Relaxed structures: Sr3TiSnO7

In Sr3TiSnO7, every Sn atom was replaced by Si, Ge or Pb. Each began in the structure of Sr3TiSnO7, and the atoms and the lattice relaxed within its symmetry.

Sr3TiSnO7 (I4mm), unstable to distortion according to a learned potential, relaxed in HSE06:
{"group": "I4mm", "cell": {"a": 3.984, "c": 20.422}, "sites": [["O", "2a", 0, 0, 0.4886], ["O", "2a", 0, 0, 0.6774], ["O", "2a", 0, 0, 0.8795], ["O", "4b", 0, 0.5, 0.0834], ["O", "4b", 0, 0.5, 0.2771], ["Sn", "2a", 0, 0, 0.7784], ["Sr", "2a", 0, 0, 0.1768], ["Sr", "2a", 0, 0, 0.3678], ["Sr", "2a", 0, 0, 0.998], ["Ti", "2a", 0, 0, 0.5816]]}

Sr3TiSnO7 (I4mm), unstable to distortion according to a learned potential, relaxed in r2SCAN+rVV10:
{"group": "I4mm", "cell": {"a": 3.977, "c": 20.429}, "sites": [["O", "2a", 0, 0, 0.4879], ["O", "2a", 0, 0, 0.6776], ["O", "2a", 0, 0, 0.8797], ["O", "4b", 0, 0.5, 0.0835], ["O", "4b", 0, 0.5, 0.2768], ["Sn", "2a", 0, 0, 0.7785], ["Sr", "2a", 0, 0, 0.1771], ["Sr", "2a", 0, 0, 0.3678], ["Sr", "2a", 0, 0, 0.998], ["Ti", "2a", 0, 0, 0.5819]]}

Sr3TiSnO7 (I4mm), unstable to distortion according to a learned potential, relaxed in HSEsol:
{"group": "I4mm", "cell": {"a": 3.95, "c": 20.256}, "sites": [["O", "2a", 0, 0, 0.4882], ["O", "2a", 0, 0, 0.6774], ["O", "2a", 0, 0, 0.8797], ["O", "4b", 0, 0.5, 0.0834], ["O", "4b", 0, 0.5, 0.277], ["Sn", "2a", 0, 0, 0.7785], ["Sr", "2a", 0, 0, 0.1769], ["Sr", "2a", 0, 0, 0.3678], ["Sr", "2a", 0, 0, 0.9981], ["Ti", "2a", 0, 0, 0.5817]]}

Sr3TiSiO7 (I4mm), unstable to distortion according to a learned potential, relaxed in PBEsol:
{"group": "I4mm", "cell": {"a": 3.807, "c": 19.721}, "sites": [["O", "2a", 0, 0, 0.4866], ["O", "2a", 0, 0, 0.6884], ["O", "2a", 0, 0, 0.8666], ["O", "4b", 0, 0.5, 0.0864], ["O", "4b", 0, 0.5, 0.276], ["Si", "2a", 0, 0, 0.7773], ["Sr", "2a", 0, 0, 0.1852], ["Sr", "2a", 0, 0, 0.3612], ["Sr", "2a", 0, 0, 0.9936], ["Ti", "2a", 0, 0, 0.5856]]}

Sr3TiSiO7 (I4mm), unstable to distortion according to a learned potential, relaxed in r2SCAN:
{"group": "I4mm", "cell": {"a": 3.82, "c": 19.827}, "sites": [["O", "2a", 0, 0, 0.4871], ["O", "2a", 0, 0, 0.6889], ["O", "2a", 0, 0, 0.8656], ["O", "4b", 0, 0.5, 0.0867], ["O", "4b", 0, 0.5, 0.2759], ["Si", "2a", 0, 0, 0.777], ["Sr", "2a", 0, 0, 0.1854], ["Sr", "2a", 0, 0, 0.361], ["Sr", "2a", 0, 0, 0.9934], ["Ti", "2a", 0, 0, 0.5858]]}

Sr3TiSiO7 (I4mm), unstable to distortion according to a learned potential, relaxed in r2SCAN+rVV10:
{"group": "I4mm", "cell": {"a": 3.809, "c": 19.774}, "sites": [["O", "2a", 0, 0, 0.4868], ["O", "2a", 0, 0, 0.6887], ["O", "2a", 0, 0, 0.8659], ["O", "4b", 0, 0.5, 0.0867], ["O", "4b", 0, 0.5, 0.2759], ["Si", "2a", 0, 0, 0.7771], ["Sr", "2a", 0, 0, 0.1852], ["Sr", "2a", 0, 0, 0.3612], ["Sr", "2a", 0, 0, 0.9932], ["Ti", "2a", 0, 0, 0.5859]]}

Sr3TiSiO7 (I4mm), unstable to distortion according to a learned potential, relaxed in HSEsol:
{"group": "I4mm", "cell": {"a": 3.779, "c": 19.63}, "sites": [["O", "2a", 0, 0, 0.4872], ["O", "2a", 0, 0, 0.6884], ["O", "2a", 0, 0, 0.8659], ["O", "4b", 0, 0.5, 0.0866], ["O", "4b", 0, 0.5, 0.2759], ["Si", "2a", 0, 0, 0.777], ["Sr", "2a", 0, 0, 0.1854], ["Sr", "2a", 0, 0, 0.3611], ["Sr", "2a", 0, 0, 0.9934], ["Ti", "2a", 0, 0, 0.5857]]}

Sr3TiGeO7 (I4mm), relaxed in PBEsol:
{"group": "I4mm", "cell": {"a": 3.865, "c": 19.959}, "sites": [["Ge", "2a", 0, 0, 0.7781], ["O", "2a", 0, 0, 0.4868], ["O", "2a", 0, 0, 0.684], ["O", "2a", 0, 0, 0.8725], ["O", "4b", 0, 0.5, 0.085], ["O", "4b", 0, 0.5, 0.2764], ["Sr", "2a", 0, 0, 0.1829], ["Sr", "2a", 0, 0, 0.363], ["Sr", "2a", 0, 0, 0.9954], ["Ti", "2a", 0, 0, 0.5837]]}

Sr3TiGeO7 (I4mm), relaxed in r2SCAN:
{"group": "I4mm", "cell": {"a": 3.874, "c": 20.075}, "sites": [["Ge", "2a", 0, 0, 0.7777], ["O", "2a", 0, 0, 0.4873], ["O", "2a", 0, 0, 0.6844], ["O", "2a", 0, 0, 0.8713], ["O", "4b", 0, 0.5, 0.0853], ["O", "4b", 0, 0.5, 0.2763], ["Sr", "2a", 0, 0, 0.1832], ["Sr", "2a", 0, 0, 0.3628], ["Sr", "2a", 0, 0, 0.9951], ["Ti", "2a", 0, 0, 0.584]]}

Sr3TiGeO7 (I4mm), relaxed in r2SCAN+rVV10:
{"group": "I4mm", "cell": {"a": 3.861, "c": 20.021}, "sites": [["Ge", "2a", 0, 0, 0.7778], ["O", "2a", 0, 0, 0.4871], ["O", "2a", 0, 0, 0.6844], ["O", "2a", 0, 0, 0.8716], ["O", "4b", 0, 0.5, 0.0854], ["O", "4b", 0, 0.5, 0.2763], ["Sr", "2a", 0, 0, 0.1831], ["Sr", "2a", 0, 0, 0.363], ["Sr", "2a", 0, 0, 0.995], ["Ti", "2a", 0, 0, 0.5841]]}

Sr3TiGeO7 (I4mm), relaxed in HSEsol:
{"group": "I4mm", "cell": {"a": 3.833, "c": 19.86}, "sites": [["Ge", "2a", 0, 0, 0.7777], ["O", "2a", 0, 0, 0.4874], ["O", "2a", 0, 0, 0.6842], ["O", "2a", 0, 0, 0.8714], ["O", "4b", 0, 0.5, 0.0853], ["O", "4b", 0, 0.5, 0.2763], ["Sr", "2a", 0, 0, 0.1831], ["Sr", "2a", 0, 0, 0.3629], ["Sr", "2a", 0, 0, 0.9951], ["Ti", "2a", 0, 0, 0.584]]}

Sr3TiPbO7 (I4mm), unstable to distortion according to a learned potential, relaxed in PBEsol:
{"group": "I4mm", "cell": {"a": 4.077, "c": 20.496}, "sites": [["O", "2a", 0, 0, 0.4877], ["O", "2a", 0, 0, 0.6737], ["O", "2a", 0, 0, 0.8854], ["O", "4b", 0, 0.5, 0.082], ["O", "4b", 0, 0.5, 0.277], ["Pb", "2a", 0, 0, 0.7799], ["Sr", "2a", 0, 0, 0.0008], ["Sr", "2a", 0, 0, 0.174], ["Sr", "2a", 0, 0, 0.3696], ["Ti", "2a", 0, 0, 0.5801]]}

Sr3TiPbO7 (I4mm), unstable to distortion according to a learned potential, relaxed in r2SCAN:
{"group": "I4mm", "cell": {"a": 4.084, "c": 20.628}, "sites": [["O", "2a", 0, 0, 0.4883], ["O", "2a", 0, 0, 0.6739], ["O", "2a", 0, 0, 0.8844], ["O", "4b", 0, 0.5, 0.0822], ["O", "4b", 0, 0.5, 0.2772], ["Pb", "2a", 0, 0, 0.7794], ["Sr", "2a", 0, 0, 0.0004], ["Sr", "2a", 0, 0, 0.1742], ["Sr", "2a", 0, 0, 0.3695], ["Ti", "2a", 0, 0, 0.5803]]}

Sr3TiPbO7 (I4mm), unstable to distortion according to a learned potential, relaxed in r2SCAN+rVV10:
{"group": "I4mm", "cell": {"a": 4.07, "c": 20.573}, "sites": [["O", "2a", 0, 0, 0.488], ["O", "2a", 0, 0, 0.674], ["O", "2a", 0, 0, 0.8845], ["O", "4b", 0, 0.5, 0.0824], ["O", "4b", 0, 0.5, 0.2767], ["Pb", "2a", 0, 0, 0.7795], ["Sr", "2a", 0, 0, 0.0004], ["Sr", "2a", 0, 0, 0.1745], ["Sr", "2a", 0, 0, 0.3696], ["Ti", "2a", 0, 0, 0.5805]]}

Sr3TiPbO7 (I4mm), unstable to distortion according to a learned potential, relaxed in HSEsol:
{"group": "I4mm", "cell": {"a": 4.038, "c": 20.395}, "sites": [["O", "2a", 0, 0, 0.4884], ["O", "2a", 0, 0, 0.6739], ["O", "2a", 0, 0, 0.8842], ["O", "4b", 0, 0.5, 0.0823], ["O", "4b", 0, 0.5, 0.2773], ["Pb", "2a", 0, 0, 0.7794], ["Sr", "2a", 0, 0, 0.0002], ["Sr", "2a", 0, 0, 0.1739], ["Sr", "2a", 0, 0, 0.3696], ["Ti", "2a", 0, 0, 0.5804]]}

Sr3TiGeO7 (I4mm), held on the lattice of Sr3TiSnO7, relaxed in HSE06:
{"group": "I4mm", "cell": {"a": 3.984, "c": 20.425}, "sites": [["Ge", "2a", 0, 0, 0.7767], ["O", "2a", 0, 0, 0.4908], ["O", "2a", 0, 0, 0.6849], ["O", "2a", 0, 0, 0.8687], ["O", "4b", 0, 0.5, 0.0856], ["O", "4b", 0, 0.5, 0.2759], ["Sr", "2a", 0, 0, 0.1838], ["Sr", "2a", 0, 0, 0.3597], ["Sr", "2a", 0, 0, 0.9978], ["Ti", "2a", 0, 0, 0.584]]}

Sr3TiGeO7 (I4mm), held on the lattice of Sr3TiSnO7, relaxed in PBEsol:
{"group": "I4mm", "cell": {"a": 3.982, "c": 20.356}, "sites": [["Ge", "2a", 0, 0, 0.7773], ["O", "2a", 0, 0, 0.4894], ["O", "2a", 0, 0, 0.6844], ["O", "2a", 0, 0, 0.8703], ["O", "4b", 0, 0.5, 0.0852], ["O", "4b", 0, 0.5, 0.2761], ["Sr", "2a", 0, 0, 0.1835], ["Sr", "2a", 0, 0, 0.3606], ["Sr", "2a", 0, 0, 0.9976], ["Ti", "2a", 0, 0, 0.5838]]}

Sr3TiGeO7 (I4mm), held on the lattice of Sr3TiSnO7, relaxed in r2SCAN:
{"group": "I4mm", "cell": {"a": 3.989, "c": 20.48}, "sites": [["Ge", "2a", 0, 0, 0.7768], ["O", "2a", 0, 0, 0.4901], ["O", "2a", 0, 0, 0.6849], ["O", "2a", 0, 0, 0.869], ["O", "4b", 0, 0.5, 0.0856], ["O", "4b", 0, 0.5, 0.2759], ["Sr", "2a", 0, 0, 0.1838], ["Sr", "2a", 0, 0, 0.3602], ["Sr", "2a", 0, 0, 0.9974], ["Ti", "2a", 0, 0, 0.5842]]}

Sr3TiGeO7 (I4mm), held on the lattice of Sr3TiSnO7, relaxed in r2SCAN+rVV10:
{"group": "I4mm", "cell": {"a": 3.977, "c": 20.429}, "sites": [["Ge", "2a", 0, 0, 0.7769], ["O", "2a", 0, 0, 0.4897], ["O", "2a", 0, 0, 0.6848], ["O", "2a", 0, 0, 0.8693], ["O", "4b", 0, 0.5, 0.0857], ["O", "4b", 0, 0.5, 0.2758], ["Sr", "2a", 0, 0, 0.1837], ["Sr", "2a", 0, 0, 0.3606], ["Sr", "2a", 0, 0, 0.997], ["Ti", "2a", 0, 0, 0.5843]]}

Sr3TiGeO7 (I4mm), held on the lattice of Sr3TiSnO7, relaxed in HSEsol:
{"group": "I4mm", "cell": {"a": 3.95, "c": 20.254}, "sites": [["Ge", "2a", 0, 0, 0.7768], ["O", "2a", 0, 0, 0.4903], ["O", "2a", 0, 0, 0.6847], ["O", "2a", 0, 0, 0.869], ["O", "4b", 0, 0.5, 0.0857], ["O", "4b", 0, 0.5, 0.2758], ["Sr", "2a", 0, 0, 0.1837], ["Sr", "2a", 0, 0, 0.3602], ["Sr", "2a", 0, 0, 0.9975], ["Ti", "2a", 0, 0, 0.5842]]}
